Relaxed structures from a DFT study of these cases:
- tricarbonyl(trimethylenemethane)ruthenium adsorbed on a full inhibitor layer of trimethoxy(propyl)silane (bound by Si(nPr)(OMe)3 → SiC5H13O2* + CH2O* + ½ H2; 2.0 per nm²) on bare Mo(110)
- the reaction Ru(tmm)(CO)3 → C7H5O3Ru* + H* (by C-H scission; Ru(tmm)(CO)3 = tricarbonyl(trimethylenemethane)ruthenium) at a full inhibitor layer of trimethoxy(propyl)silane (bound by Si(nPr)(OMe)3 → SiC5H13O2* + CH2O* + ½ H2; 2.0 per nm²) on bare Mo(110)
- the reaction Ru(tmm)(CO)3 → Ru(tmm)(CO)2* + CO* (Ru(tmm)(CO)3 = tricarbonyl(trimethylenemethane)ruthenium) at a full inhibitor layer of trimethoxy(propyl)silane (bound by Si(nPr)(OMe)3 → SiC5H13O2* + CH2O* + ½ H2; 2.0 per nm²) on bare Mo(110)
- the reaction [C5H13O2Si]* + Ru(tmm)(CO)3 → [C5H13O2Si]Ru(tmm)(CO)2* + CO (Ru(tmm)(CO)3 = tricarbonyl(trimethylenemethane)ruthenium) at a full inhibitor layer of trimethoxy(propyl)silane (bound by Si(nPr)(OMe)3 → SiC5H13O2* + CH2O* + ½ H2; 2.0 per nm²) on bare Mo(110)
- tricarbonyl(trimethylenemethane)ruthenium adsorbed on a full inhibitor layer of trimethoxy(propyl)silane (bound by Si(nPr)(OMe)3 → SiC5H13O2* + CH2O* + ½ H2; 2.0 per nm²), less one molecule per cell, on bare Mo(110)
- the reaction Ru(tmm)(CO)3 → Ru(tmm)(CO)2* + CO* (Ru(tmm)(CO)3 = tricarbonyl(trimethylenemethane)ruthenium) at a full inhibitor layer of trimethoxy(propyl)silane (bound by Si(nPr)(OMe)3 → SiC5H13O2* + CH2O* + ½ H2; 2.0 per nm²), less one molecule per cell, on bare Mo(110)

They can include metastable forms and reference structures, such as a clean host or a free molecule. Learned potentials proposed many of the starting structures, and made any amorphous part.

A slab (C25H51Mo88O12RuSi3), relaxed in r2SCAN+rVV10 with the first 44 atoms held:
180
Lattice="12.9631 0 0 -6.1003 11.8623 0 0 0 30" pbc="T T F"
Mo 6.482 0 6
Mo 9.15 0.539 6
Mo 11.819 1.078 6
Mo 1.525 1.618 6
Mo 4.194 2.157 6
Mo 6.863 2.696 6
Mo 9.532 3.235 6
Mo -0.762 3.774 6
Mo 1.906 4.314 6
Mo 4.575 4.853 6
Mo 7.244 5.392 6
Mo -3.05 5.931 6
Mo -0.381 6.47 6
Mo 2.288 7.01 6
Mo 4.957 7.549 6
Mo 7.625 8.088 6
Mo -2.669 8.627 6
Mo 0 9.166 6
Mo 2.669 9.706 6
Mo 5.338 10.245 6
Mo -4.957 10.784 6
Mo -2.288 11.323 6
Mo 0 0 8.223
Mo 2.669 0.539 8.223
Mo 5.338 1.078 8.223
Mo 8.007 1.618 8.223
Mo 10.676 2.157 8.223
Mo 0.381 2.696 8.223
Mo 3.05 3.235 8.223
Mo 5.719 3.774 8.223
Mo 8.388 4.314 8.223
Mo -1.906 4.853 8.223
Mo 0.763 5.392 8.223
Mo 3.431 5.931 8.223
Mo 6.1 6.47 8.223
Mo 8.769 7.01 8.223
Mo -1.525 7.549 8.223
Mo 1.144 8.088 8.223
Mo 3.813 8.627 8.223
Mo 6.482 9.166 8.223
Mo -3.813 9.706 8.223
Mo -1.144 10.245 8.223
Mo 1.525 10.784 8.223
Mo 4.194 11.323 8.223
Mo -0.76 3.784 10.44
Mo 7.224 5.407 10.436
Mo -0.383 6.488 10.39
Mo 2.299 7.001 10.437
Mo 4.975 7.545 10.441
Mo 2.656 9.712 10.399
Mo 5.316 10.238 10.438
Mo -4.979 10.792 10.443
Mo -2.28 11.316 10.437
Mo 6.481 0.015 10.472
Mo 9.141 0.528 10.482
Mo 11.825 1.089 10.476
Mo 1.543 1.628 10.47
Mo 4.196 2.163 10.466
Mo 6.874 2.707 10.478
Mo 9.55 3.216 10.478
Mo 1.92 4.322 10.465
Mo 4.576 4.851 10.49
Mo 9.906 5.942 10.476
Mo 7.63 8.099 10.477
Mo -2.672 8.637 10.459
Mo 0.017 9.185 10.46
Mo 0.753 5.462 12.532
Mo 3.814 8.623 12.53
Mo 5.332 1.094 12.571
Mo 8.435 4.338 12.616
Mo -1.832 4.897 12.63
Mo 6.116 6.454 12.581
Mo -1.492 7.582 12.601
Mo 1.109 8.113 12.597
Mo -3.827 9.761 12.575
Mo 4.196 11.268 12.635
Mo 6.767 11.767 12.563
Mo 2.621 0.582 12.677
Mo 8.028 1.589 12.714
Mo 10.634 2.126 12.662
Mo 0.512 2.71 12.683
Mo 3.122 3.283 12.711
Mo 5.837 3.81 12.74
Mo 3.489 5.971 12.673
Mo 8.826 6.963 12.67
Mo 6.52 9.148 12.71
Mo -1.196 10.209 12.681
Mo 1.504 10.755 12.681
H -1.033 3.3 13.475
C 0.893 1.113 14.118
C 1.591 4.352 14.325
O 2.965 4.7 14.314
O -2.772 7.666 14.258
C -2.553 9.078 14.341
O 0.233 10.608 14.35
H 0.054 0.429 14.498
H 0.998 5.309 14.533
C 1.104 9.527 14.49
C 3.215 1.654 14.602
H -3.543 9.577 14.613
H 0.56 8.556 14.653
H 3.244 2.726 14.834
O 6.196 8.394 14.81
O 7.914 1.562 14.923
Si 6.218 1.736 14.906
O 10.358 2.461 14.887
Si 9.587 4.009 14.862
O -2.008 5.039 14.871
Si 4.489 8.715 14.949
C 1.996 0.959 15.014
O 5.914 3.417 14.954
H 4.061 1.212 15.115
H 1.36 3.707 15.184
H -1.908 9.321 15.191
H 9.47 0.293 15.34
H 1.833 9.682 15.287
H 1.873 7.178 15.638
H -0.703 2.543 15.722
H -0.74 6.426 15.68
H 8.067 8.28 15.661
C 8.57 0.657 15.82
H 11.426 0.979 15.818
H 4.227 6.462 15.774
O 4.45 10.183 15.757
C 11.292 2.059 15.886
H 5.833 5.246 15.855
C -1.176 5.461 15.948
C 7.058 8.575 15.944
H 1.823 11.672 16.036
C 1.981 0.079 16.14
H 4.415 4.213 16.147
C 5.5 4.231 16.059
H -0.382 4.736 16.137
H -4.828 11.123 16.072
H 7.689 5.948 16.172
C 3.926 7.417 16.212
H 7.036 9.618 16.261
H -1.277 11.129 16.319
H -3.152 11.638 16.525
C 8.905 4.233 16.605
C 2.443 7.31 16.566
C 5.753 1.182 16.668
H 8.813 1.181 16.746
H 9.287 6.361 16.694
H 8.072 3.542 16.762
H 6.71 7.941 16.761
H 4.864 1.755 16.941
H 10.92 2.315 16.879
H -1.765 5.571 16.859
C 8.463 5.667 16.892
H 5.948 3.872 16.984
H 2.397 5.193 17.026
H 2.082 8.24 17.019
H 0.324 10.996 16.96
C -0.595 11.581 17.043
H 4.51 7.529 17.137
C 4.312 10.344 17.164
H 6.548 1.588 17.311
H 9.677 3.941 17.328
H 4.472 11.396 17.406
Ru 1.128 1.655 17.494
C 2.146 6.144 17.501
H 3.312 10.053 17.502
H 5.053 9.766 17.72
H 1.091 6.109 17.785
C 2.688 2.594 17.935
C 7.969 5.856 18.321
C 0.245 0.25 18.397
C 0.132 2.964 18.381
H 2.733 6.212 18.42
O 3.576 3.097 18.494
H 7.101 5.226 18.528
H 7.687 6.892 18.525
C -1.151 11.439 18.455
H 3.986 0.081 18.557
H -1.287 10.387 18.718
O -0.538 3.768 18.875
H 8.748 5.583 19.036
O 6.782 11.268 19.12
H 5.628 0.02 19.188

A slab (C19H36Mo88O9RuSi2), relaxed in r2SCAN+rVV10 with the first 44 atoms held:
155
Lattice="12.9631 0 0 -6.1003 11.8623 0 0 0 27.5" pbc="T T F"
Mo 6.482 0 6
Mo 9.15 0.539 6
Mo 11.819 1.078 6
Mo 1.525 1.618 6
Mo 4.194 2.157 6
Mo 6.863 2.696 6
Mo 9.532 3.235 6
Mo -0.762 3.774 6
Mo 1.906 4.314 6
Mo 4.575 4.853 6
Mo 7.244 5.392 6
Mo -3.05 5.931 6
Mo -0.381 6.47 6
Mo 2.288 7.01 6
Mo 4.957 7.549 6
Mo 7.625 8.088 6
Mo -2.669 8.627 6
Mo 0 9.166 6
Mo 2.669 9.706 6
Mo 5.338 10.245 6
Mo -4.957 10.784 6
Mo -2.288 11.323 6
Mo 0 0 8.223
Mo 2.669 0.539 8.223
Mo 5.338 1.078 8.223
Mo 8.007 1.618 8.223
Mo 10.676 2.157 8.223
Mo 0.381 2.696 8.223
Mo 3.05 3.235 8.223
Mo 5.719 3.774 8.223
Mo 8.388 4.314 8.223
Mo -1.906 4.853 8.223
Mo 0.763 5.392 8.223
Mo 3.431 5.931 8.223
Mo 6.1 6.47 8.223
Mo 8.769 7.01 8.223
Mo -1.525 7.549 8.223
Mo 1.144 8.088 8.223
Mo 3.813 8.627 8.223
Mo 6.482 9.166 8.223
Mo -3.813 9.706 8.223
Mo -1.144 10.245 8.223
Mo 1.525 10.784 8.223
Mo 4.194 11.323 8.223
Mo 6.508 0.003 10.437
Mo 11.789 1.085 10.419
Mo 1.526 1.613 10.439
Mo -0.787 3.778 10.437
Mo 7.198 5.395 10.407
Mo -0.387 6.461 10.403
Mo 2.291 7.017 10.428
Mo 7.644 8.09 10.441
Mo 2.714 9.727 10.444
Mo -2.27 11.282 10.425
Mo 9.147 0.553 10.463
Mo 4.175 2.167 10.466
Mo 6.861 2.705 10.476
Mo 9.522 3.228 10.477
Mo 1.904 4.312 10.499
Mo 4.561 4.828 10.492
Mo 9.91 5.906 10.456
Mo 4.959 7.552 10.484
Mo -2.659 8.618 10.451
Mo 0.019 9.176 10.469
Mo 5.361 10.257 10.477
Mo -4.941 10.766 10.456
Mo 5.289 1.116 12.53
Mo 1.148 8.111 12.55
Mo 0.008 0.057 12.557
Mo 2.706 0.485 12.628
Mo 0.364 2.672 12.61
Mo 8.38 4.294 12.61
Mo 0.754 5.423 12.561
Mo 6.066 6.448 12.57
Mo 8.669 6.93 12.562
Mo -1.517 7.601 12.567
Mo 3.839 8.591 12.562
Mo 1.549 10.811 12.641
Mo 7.984 1.609 12.738
Mo 10.652 2.171 12.65
Mo 5.746 3.806 12.711
Mo -1.871 4.949 12.651
Mo 3.43 5.948 12.722
Mo 6.512 9.212 12.746
Mo -1.087 10.264 12.679
Mo 4.258 11.326 12.718
Mo 2.912 3.227 12.762
Mo -3.75 9.63 12.781
C 1.406 1.162 14.118
C 5.955 10.705 14.248
O 3.207 4.655 14.356
C -2.14 8.963 14.44
C 1.324 9.479 14.443
O 0.435 10.559 14.381
O 1.404 2.463 14.46
C 2.105 5.502 14.479
H -1.802 7.869 14.549
C 8.498 8.155 14.51
H 1.153 4.927 14.621
H 8.878 7.089 14.584
H 0.794 8.502 14.638
O 4.726 10.871 14.702
Si 5.891 1.869 14.839
O 10.339 2.467 14.844
Si 9.53 3.987 14.84
O 5.777 3.569 14.949
O -2.073 5.051 14.882
Ru -5.212 11.295 14.939
O 7.575 1.566 15.012
H 7.536 8.219 15.027
C -3.485 9.105 14.999
H -1.428 9.575 15.001
H 2.106 9.626 15.193
H 2.227 6.215 15.3
H 9.023 0.196 15.522
H -0.731 2.254 15.664
H 5.321 5.411 15.716
H -0.588 6.151 15.756
H 11.12 0.889 15.888
C 11.203 1.97 15.88
H -0.396 4.389 15.926
C -1.116 5.209 15.925
C 8.177 0.699 15.986
C -3.828 10.039 16.044
H 5.1 0.031 16.142
H 3.923 1.308 16.106
C 5.354 4.375 16.054
H 7.641 5.961 16.245
C 4.987 1.112 16.303
H 1.355 11.818 16.325
H 4.36 4.076 16.382
H -2.995 10.642 16.401
C 0.421 0.07 16.606
C 8.833 4.199 16.587
H 7.972 3.534 16.698
H 9.28 6.313 16.724
H 8.524 1.297 16.832
H 10.901 2.371 16.849
H 6.069 4.271 16.869
H -1.625 5.248 16.891
C 8.439 5.639 16.922
H -4.383 9.596 16.871
H 9.572 3.851 17.321
O 0.171 0.5 17.654
C 5.319 1.449 17.762
H 6.394 1.361 17.946
H 5.059 2.488 17.975
C 7.997 5.815 18.37
H 3.485 0.622 18.568
H 7.152 5.164 18.61
H 7.696 6.844 18.576
H -1.263 11.354 18.563
C 4.563 0.538 18.724
H 8.807 5.558 19.057
H 4.775 0.785 19.766

A slab (C19H36Mo88O9RuSi2), relaxed in r2SCAN+rVV10 with the first 44 atoms held:
155
Lattice="12.9631 0 0 -6.1003 11.8623 0 0 0 27.5" pbc="T T F"
Mo 6.482 0 6
Mo 9.15 0.539 6
Mo 11.819 1.078 6
Mo 1.525 1.618 6
Mo 4.194 2.157 6
Mo 6.863 2.696 6
Mo 9.532 3.235 6
Mo -0.762 3.774 6
Mo 1.906 4.314 6
Mo 4.575 4.853 6
Mo 7.244 5.392 6
Mo -3.05 5.931 6
Mo -0.381 6.47 6
Mo 2.288 7.01 6
Mo 4.957 7.549 6
Mo 7.625 8.088 6
Mo -2.669 8.627 6
Mo 0 9.166 6
Mo 2.669 9.706 6
Mo 5.338 10.245 6
Mo -4.957 10.784 6
Mo -2.288 11.323 6
Mo 0 0 8.223
Mo 2.669 0.539 8.223
Mo 5.338 1.078 8.223
Mo 8.007 1.618 8.223
Mo 10.676 2.157 8.223
Mo 0.381 2.696 8.223
Mo 3.05 3.235 8.223
Mo 5.719 3.774 8.223
Mo 8.388 4.314 8.223
Mo -1.906 4.853 8.223
Mo 0.763 5.392 8.223
Mo 3.431 5.931 8.223
Mo 6.1 6.47 8.223
Mo 8.769 7.01 8.223
Mo -1.525 7.549 8.223
Mo 1.144 8.088 8.223
Mo 3.813 8.627 8.223
Mo 6.482 9.166 8.223
Mo -3.813 9.706 8.223
Mo -1.144 10.245 8.223
Mo 1.525 10.784 8.223
Mo 4.194 11.323 8.223
Mo 11.823 1.097 10.432
Mo 4.205 2.168 10.413
Mo 1.909 4.314 10.445
Mo 7.213 5.385 10.417
Mo -0.404 6.487 10.413
Mo 2.289 6.993 10.442
Mo -2.667 8.636 10.445
Mo 0.409 11.853 10.446
Mo 9.155 0.542 10.491
Mo 1.528 1.608 10.462
Mo 6.878 2.705 10.479
Mo 9.538 3.227 10.48
Mo -0.759 3.766 10.46
Mo 4.575 4.846 10.482
Mo 9.887 5.924 10.453
Mo 4.955 7.557 10.482
Mo 7.625 8.089 10.493
Mo 0.005 9.188 10.46
Mo 2.691 9.685 10.451
Mo 5.351 10.266 10.466
Mo -4.969 10.773 10.49
Mo -2.309 11.314 10.468
Mo 5.303 1.098 12.505
Mo -1.552 7.616 12.535
Mo 3.795 8.63 12.542
Mo 12.936 0.023 12.601
Mo 2.716 0.574 12.616
Mo 0.423 2.759 12.616
Mo 3.046 3.196 12.604
Mo 8.418 4.298 12.633
Mo -1.884 4.924 12.646
Mo 0.713 5.431 12.558
Mo 6.025 6.484 12.633
Mo 8.779 6.998 12.571
Mo 1.109 8.069 12.584
Mo 4.211 11.321 12.558
Mo 8.014 1.601 12.738
Mo 10.711 2.166 12.654
Mo 5.784 3.794 12.717
Mo 3.425 5.898 12.653
Mo -3.776 9.687 12.68
Mo -1.121 10.192 12.664
Mo 1.526 10.762 12.693
Mo 6.539 9.102 12.804
O -4.474 11.36 14.114
O 2.857 4.462 14.249
C 7.469 10.452 14.186
C 1.456 4.162 14.315
H 5.102 6.796 14.282
O 0.244 10.497 14.379
C 1.172 9.458 14.467
H 0.925 5.128 14.606
H 0.68 8.449 14.617
H 4.272 9.606 14.706
Si 5.979 1.737 14.818
O 10.474 2.43 14.831
Si 9.654 3.964 14.838
C 6.001 7.448 14.759
O -1.833 4.901 14.885
O 7.693 1.515 14.985
O 5.801 3.441 14.96
H 6.772 6.769 15.132
H 1.245 3.487 15.154
H 1.899 9.608 15.268
H -2.295 6.876 15.386
H 9.289 0.337 15.507
H 11.872 1.081 15.473
H -0.592 6.399 15.523
H 3.403 0.165 15.743
C -1.619 6.064 15.683
C 4.648 9.342 15.703
C 11.412 2.004 15.827
H 5.165 5.182 15.842
C 8.318 0.62 15.913
C 5.332 8.101 15.907
Ru 6.884 9.528 15.883
H -0.781 2.767 15.972
H 3.272 1.868 16.083
C 5.217 4.122 16.078
H 1.608 11.591 16.053
H 4.207 3.758 16.263
C 3.729 0.939 16.445
C 5.256 1.022 16.402
C -4.289 9.18 16.39
H 5.66 0.014 16.53
H 4.086 9.76 16.533
C 9.061 4.077 16.628
H 7.427 5.447 16.599
H -1.767 5.824 16.738
H 8.962 6.251 16.721
H 10.897 1.818 16.77
H 8.368 3.248 16.802
O -3.238 8.978 16.818
H 8.454 1.123 16.875
H 5.839 3.97 16.962
C 8.406 5.379 17.075
C 6.706 10.946 17.052
H 5.631 1.618 17.247
C 5.859 7.89 17.194
H 9.941 3.874 17.255
H 6.478 7.03 17.39
C 3.211 0.623 17.842
O 6.534 11.805 17.807
H 2.123 0.563 17.864
H 5.384 8.359 18.047
H -2.492 11.53 18.194
H 3.518 1.393 18.555
C 8.27 5.455 18.592
H 7.823 6.395 18.923
H 7.659 4.633 18.974
H 9.253 5.377 19.064

A slab (C19H36Mo88O9RuSi2), relaxed in r2SCAN+rVV10 with the first 44 atoms held:
155
Lattice="12.9631 0 0 -6.1003 11.8623 0 0 0 27.5" pbc="T T F"
Mo 6.482 0 6
Mo 9.15 0.539 6
Mo 11.819 1.078 6
Mo 1.525 1.618 6
Mo 4.194 2.157 6
Mo 6.863 2.696 6
Mo 9.532 3.235 6
Mo -0.762 3.774 6
Mo 1.906 4.314 6
Mo 4.575 4.853 6
Mo 7.244 5.392 6
Mo -3.05 5.931 6
Mo -0.381 6.47 6
Mo 2.288 7.01 6
Mo 4.957 7.549 6
Mo 7.625 8.088 6
Mo -2.669 8.627 6
Mo 0 9.166 6
Mo 2.669 9.706 6
Mo 5.338 10.245 6
Mo -4.957 10.784 6
Mo -2.288 11.323 6
Mo 0 0 8.223
Mo 2.669 0.539 8.223
Mo 5.338 1.078 8.223
Mo 8.007 1.618 8.223
Mo 10.676 2.157 8.223
Mo 0.381 2.696 8.223
Mo 3.05 3.235 8.223
Mo 5.719 3.774 8.223
Mo 8.388 4.314 8.223
Mo -1.906 4.853 8.223
Mo 0.763 5.392 8.223
Mo 3.431 5.931 8.223
Mo 6.1 6.47 8.223
Mo 8.769 7.01 8.223
Mo -1.525 7.549 8.223
Mo 1.144 8.088 8.223
Mo 3.813 8.627 8.223
Mo 6.482 9.166 8.223
Mo -3.813 9.706 8.223
Mo -1.144 10.245 8.223
Mo 1.525 10.784 8.223
Mo 4.194 11.323 8.223
Mo 6.508 0.003 10.437
Mo 11.789 1.086 10.419
Mo 1.526 1.613 10.44
Mo -0.787 3.777 10.437
Mo 7.198 5.396 10.407
Mo -0.387 6.461 10.404
Mo 2.291 7.017 10.428
Mo 7.644 8.09 10.441
Mo 2.714 9.727 10.445
Mo -2.271 11.28 10.425
Mo 9.147 0.554 10.462
Mo 4.175 2.168 10.466
Mo 6.861 2.705 10.475
Mo 9.522 3.228 10.477
Mo 1.904 4.311 10.499
Mo 4.561 4.828 10.493
Mo 9.911 5.907 10.457
Mo 4.958 7.551 10.484
Mo -2.659 8.618 10.452
Mo 0.018 9.175 10.468
Mo 5.361 10.257 10.478
Mo -4.94 10.767 10.454
Mo 5.288 1.115 12.53
Mo 1.148 8.111 12.549
Mo 0.007 0.056 12.558
Mo 2.706 0.48 12.626
Mo 10.653 2.169 12.65
Mo 0.365 2.669 12.61
Mo 8.381 4.293 12.61
Mo 0.754 5.422 12.561
Mo 6.068 6.45 12.571
Mo 8.669 6.929 12.567
Mo -1.516 7.6 12.567
Mo 3.836 8.591 12.564
Mo 1.55 10.813 12.64
Mo 7.983 1.61 12.737
Mo 5.747 3.807 12.71
Mo -1.871 4.949 12.652
Mo 3.43 5.948 12.721
Mo 6.509 9.212 12.734
Mo -1.087 10.264 12.678
Mo 4.257 11.327 12.717
Mo 2.912 3.226 12.764
Mo -3.751 9.621 12.782
C 1.408 1.158 14.118
C 5.957 10.692 14.248
O 3.207 4.657 14.356
C -2.132 8.969 14.441
C 1.327 9.477 14.442
O 0.439 10.559 14.38
O 1.406 2.46 14.459
C 2.106 5.504 14.478
C 8.517 8.141 14.524
H 1.153 4.929 14.619
H 8.911 7.08 14.593
H -1.785 7.878 14.551
H 0.796 8.501 14.639
O 4.726 10.859 14.697
Si 5.891 1.872 14.837
O 10.34 2.465 14.843
Si 9.529 3.985 14.841
O 5.779 3.572 14.948
O -2.074 5.05 14.884
Ru -5.212 11.292 14.936
O 7.575 1.568 15.01
H 7.555 8.197 15.04
C -3.475 9.1 15.005
H -1.422 9.586 14.999
H 2.11 9.624 15.191
H 2.227 6.218 15.297
H 9.022 0.197 15.518
H -0.731 2.249 15.663
H 5.32 5.416 15.71
H -0.588 6.147 15.761
H 11.119 0.882 15.881
C 11.203 1.964 15.877
H -0.394 4.383 15.921
C -1.115 5.204 15.926
C 8.176 0.698 15.982
C -3.824 10.038 16.044
H 5.096 0.037 16.142
H 3.924 1.318 16.107
C 5.356 4.38 16.051
C 4.987 1.118 16.303
H 7.647 5.959 16.259
H 1.354 11.816 16.319
H 4.362 4.08 16.38
H -2.994 10.647 16.4
C 0.426 0.067 16.605
C 8.834 4.191 16.59
H 7.971 3.528 16.698
H 9.285 6.304 16.743
H 8.522 1.294 16.83
H 10.9 2.36 16.847
H 6.071 4.28 16.866
H -1.622 5.237 16.893
C 8.442 5.629 16.934
H -4.379 9.596 16.872
H 9.572 3.837 17.321
O 0.183 0.495 17.655
C 5.322 1.455 17.761
H 6.395 1.353 17.947
H 5.075 2.498 17.972
C 7.999 5.795 18.383
H 3.476 0.655 18.569
H 7.152 5.144 18.616
H 7.7 6.823 18.597
H -1.287 11.368 18.567
C 4.553 0.556 18.725
H 8.808 5.53 19.069
H 4.768 0.802 19.767

A slab (C19H36Mo88O9RuSi2), relaxed in r2SCAN+rVV10 with the first 44 atoms held:
155
Lattice="12.9631 0 0 -6.1003 11.8623 0 0 0 27.5" pbc="T T F"
Mo 6.482 0 6
Mo 9.15 0.539 6
Mo 11.819 1.078 6
Mo 1.525 1.618 6
Mo 4.194 2.157 6
Mo 6.863 2.696 6
Mo 9.532 3.235 6
Mo -0.762 3.774 6
Mo 1.906 4.314 6
Mo 4.575 4.853 6
Mo 7.244 5.392 6
Mo -3.05 5.931 6
Mo -0.381 6.47 6
Mo 2.288 7.01 6
Mo 4.957 7.549 6
Mo 7.625 8.088 6
Mo -2.669 8.627 6
Mo 0 9.166 6
Mo 2.669 9.706 6
Mo 5.338 10.245 6
Mo -4.957 10.784 6
Mo -2.288 11.323 6
Mo 0 0 8.223
Mo 2.669 0.539 8.223
Mo 5.338 1.078 8.223
Mo 8.007 1.618 8.223
Mo 10.676 2.157 8.223
Mo 0.381 2.696 8.223
Mo 3.05 3.235 8.223
Mo 5.719 3.774 8.223
Mo 8.388 4.314 8.223
Mo -1.906 4.853 8.223
Mo 0.763 5.392 8.223
Mo 3.431 5.931 8.223
Mo 6.1 6.47 8.223
Mo 8.769 7.01 8.223
Mo -1.525 7.549 8.223
Mo 1.144 8.088 8.223
Mo 3.813 8.627 8.223
Mo 6.482 9.166 8.223
Mo -3.813 9.706 8.223
Mo -1.144 10.245 8.223
Mo 1.525 10.784 8.223
Mo 4.194 11.323 8.223
Mo 11.82 1.08 10.446
Mo 1.523 1.618 10.444
Mo 4.187 2.177 10.443
Mo -0.791 3.78 10.436
Mo 7.198 5.392 10.409
Mo -0.397 6.461 10.412
Mo 2.282 7.01 10.424
Mo 2.696 9.703 10.419
Mo -2.276 11.28 10.424
Mo 0.411 11.86 10.447
Mo 9.152 0.544 10.492
Mo 6.871 2.701 10.477
Mo 9.536 3.227 10.478
Mo 1.91 4.319 10.493
Mo 4.565 4.831 10.481
Mo 9.902 5.915 10.451
Mo 4.945 7.55 10.459
Mo 7.631 8.102 10.464
Mo -2.667 8.614 10.452
Mo 0.014 9.176 10.479
Mo 5.361 10.273 10.47
Mo -4.941 10.781 10.484
Mo 5.302 1.111 12.52
Mo 3.857 8.608 12.54
Mo 2.748 0.538 12.584
Mo 0.351 2.671 12.582
Mo 8.402 4.311 12.629
Mo -1.87 4.945 12.647
Mo 0.752 5.441 12.552
Mo 6.058 6.402 12.569
Mo 8.657 6.931 12.575
Mo -1.56 7.598 12.576
Mo 1.137 8.118 12.55
Mo 6.501 9.085 12.64
Mo 4.228 11.298 12.577
Mo 8.018 1.613 12.72
Mo 10.688 2.182 12.678
Mo 5.749 3.801 12.704
Mo 3.433 5.957 12.698
Mo -1.12 10.252 12.68
Mo 1.53 10.777 12.672
Mo 2.928 3.273 12.789
Mo -3.758 9.7 12.75
Mo -6.084 11.84 12.847
C 1.571 1.432 14.061
C 5.867 10.918 14.286
O 1.501 2.707 14.422
O 3.227 4.752 14.378
C 8.258 8.406 14.382
C -2.264 9.028 14.45
O 0.402 10.551 14.403
C 2.106 5.578 14.474
C 1.269 9.454 14.47
H 1.166 4.997 14.641
H 8.528 7.321 14.585
H -2.008 7.931 14.614
H 0.717 8.486 14.64
Si 5.977 1.852 14.829
Si 9.584 3.995 14.849
O 10.409 2.472 14.874
O 5.834 3.55 14.948
O -2.021 5.06 14.88
H 7.282 8.565 14.875
Ru -4.369 11.539 14.943
O 7.67 1.567 14.992
C -3.648 9.265 15.006
H -1.548 9.614 15.035
H 2.045 9.578 15.231
O 5.274 10.521 15.25
H 2.217 6.324 15.266
H 9.127 0.19 15.451
H -0.621 2.399 15.632
H 5.345 5.373 15.739
H -0.592 6.257 15.717
C 8.293 0.692 15.941
H 11.347 0.959 15.914
C 11.343 2.045 15.883
C -1.096 5.311 15.932
H -0.351 4.515 16.001
H 4.053 1.243 16.149
C 5.389 4.333 16.061
H 5.259 0.004 16.161
H 7.641 5.942 16.171
C 5.126 1.083 16.317
C -3.857 9.898 16.265
H 1.481 11.807 16.294
H 4.394 4.016 16.373
C 1.36 0.643 16.503
C 8.884 4.234 16.59
H 9.273 6.366 16.615
H 8.04 3.553 16.728
H 8.667 1.28 16.783
H -4.729 9.606 16.845
H 11.043 2.437 16.857
H 6.096 4.224 16.882
H -1.629 5.392 16.882
C 8.453 5.679 16.857
H -2.984 10.16 16.857
H 9.634 3.936 17.334
O 1.139 1.281 17.442
C 5.496 1.445 17.762
H 6.582 1.477 17.896
H 5.133 2.447 17.998
C 8.017 5.918 18.297
H 7.693 6.949 18.451
H 3.806 0.419 18.645
H 7.189 5.261 18.575
H -0.824 11.306 18.567
C 4.893 0.452 18.75
H 8.837 5.717 18.991
H 5.125 0.717 19.784
